Relaxed point defects in Pt9Zn2Sb (P4/mmm)

Each is one defect in a periodic cell, named by the atoms that it adds and removes. Nearby atoms may have rearranged, and its site needn't be the most stable one. Unless it was free, the lattice is the bulk crystal's, which may come from another functional.

One interstitial Se atom (Pt72Sb8SeZn16), relaxed in r2SCAN with the lattice free:
97
Lattice="-7.9616 -7.8874 0.0067 0 7.898 -11.9633 15.9233 15.7959 -23.9267" pbc="T T T"
Pt 12.092 19.818 -31.859
Zn 6.003 13.833 -31.78
Se 9.963 16.548 -31.066
Pt 6.009 11.868 -29.893
Pt 7.974 13.845 -29.88
Pt 11.993 17.787 -29.908
Pt 9.963 15.541 -29.014
Pt 3.985 11.846 -27.976
Pt 7.948 11.824 -27.964
Zn 13.992 17.8 -28.013
Pt 12.28 15.821 -27.893
Zn 9.963 13.417 -27.798
Pt 9.963 15.809 -26.248
Pt 7.912 9.864 -26.05
Pt 5.945 11.906 -26.078
Pt 4.038 9.866 -26.012
Pt 7.962 13.802 -26.041
Pt 11.964 13.802 -26.041
Pt 9.963 11.678 -25.908
Pt 14.03 15.711 -25.877
Sb 9.963 13.897 -24.238
Sb 2.001 9.872 -23.991
Sb 5.963 9.862 -23.994
Pt 4.027 11.848 -23.919
Pt 7.844 11.831 -23.946
Pt 8.061 15.773 -23.914
Pt 11.865 15.773 -23.914
Sb 9.963 9.91 -23.793
Pt 9.963 12.269 -22.147
Pt 5.949 8.089 -21.894
Pt 2.001 7.723 -21.795
Pt 3.807 9.865 -21.826
Pt 8.064 9.891 -21.839
Pt 5.937 11.683 -21.803
Pt 7.764 13.851 -21.832
Pt 12.162 13.851 -21.832
Zn 9.963 10.718 -20.255
Pt 7.859 7.851 -19.965
Pt 0.036 7.898 -19.901
Pt 3.967 7.898 -19.901
Pt 3.975 11.836 -19.891
Pt 7.834 11.92 -19.896
Zn 2.001 5.911 -19.85
Zn 2.001 9.86 -19.846
Zn 5.942 9.868 -19.832
Pt 5.919 7.9 -17.98
Pt 3.973 9.868 -17.961
Pt -2.007 3.97 -17.929
Pt 2.001 4.017 -17.932
Pt 0.017 5.94 -17.943
Pt 3.986 5.94 -17.943
Pt 2.001 7.9 -17.947
Pt 7.933 9.889 -17.945
Zn 2.001 9.874 -16.063
Zn 5.934 9.902 -16.05
Pt -3.945 3.926 -16.001
Pt 0.018 3.948 -16.013
Zn -1.919 5.911 -16.05
Zn 5.922 5.911 -16.05
Zn 2.001 5.958 -16.049
Pt 0.009 7.903 -16.011
Pt 3.994 7.903 -16.011
Zn 9.963 10.022 -16.011
Pt 7.646 7.924 -15.93
Pt -3.909 1.966 -14.087
Pt -1.942 4.008 -14.114
Pt 0.11 5.919 -14.093
Pt 3.893 5.919 -14.093
Pt 2.001 7.981 -14.134
Pt -0.035 1.968 -14.048
Pt 2.001 3.898 -14.05
Pt 5.896 7.813 -13.913
Sb -1.96 1.964 -12.031
Pt -3.841 3.933 -11.983
Pt -0.024 3.95 -11.955
Sb 2.001 5.884 -12.022
Pt -7.841 0.02 -11.946
Pt -4.08 0.02 -11.946
Sb -1.965 5.929 -11.948
Sb 5.968 5.929 -11.948
Pt -5.96 -0.212 -9.868
Pt -1.946 0.191 -9.93
Pt -4.061 1.993 -9.876
Pt 0.196 1.967 -9.863
Pt 2.001 4.082 -9.901
Pt -0.157 5.901 -9.882
Pt 4.16 5.901 -9.882
Pt -1.934 3.785 -9.84
Pt -3.856 -0.047 -8.002
Zn -5.96 -2.118 -7.873
Zn -2 -1.963 -7.853
Zn -1.94 1.97 -7.868
Pt 0.028 3.939 -7.927
Pt -3.971 -1.951 -5.953
Pt -1.917 0.002 -6.017
Pt 0.03 1.97 -5.998
Pt 2.001 3.926 -5.986
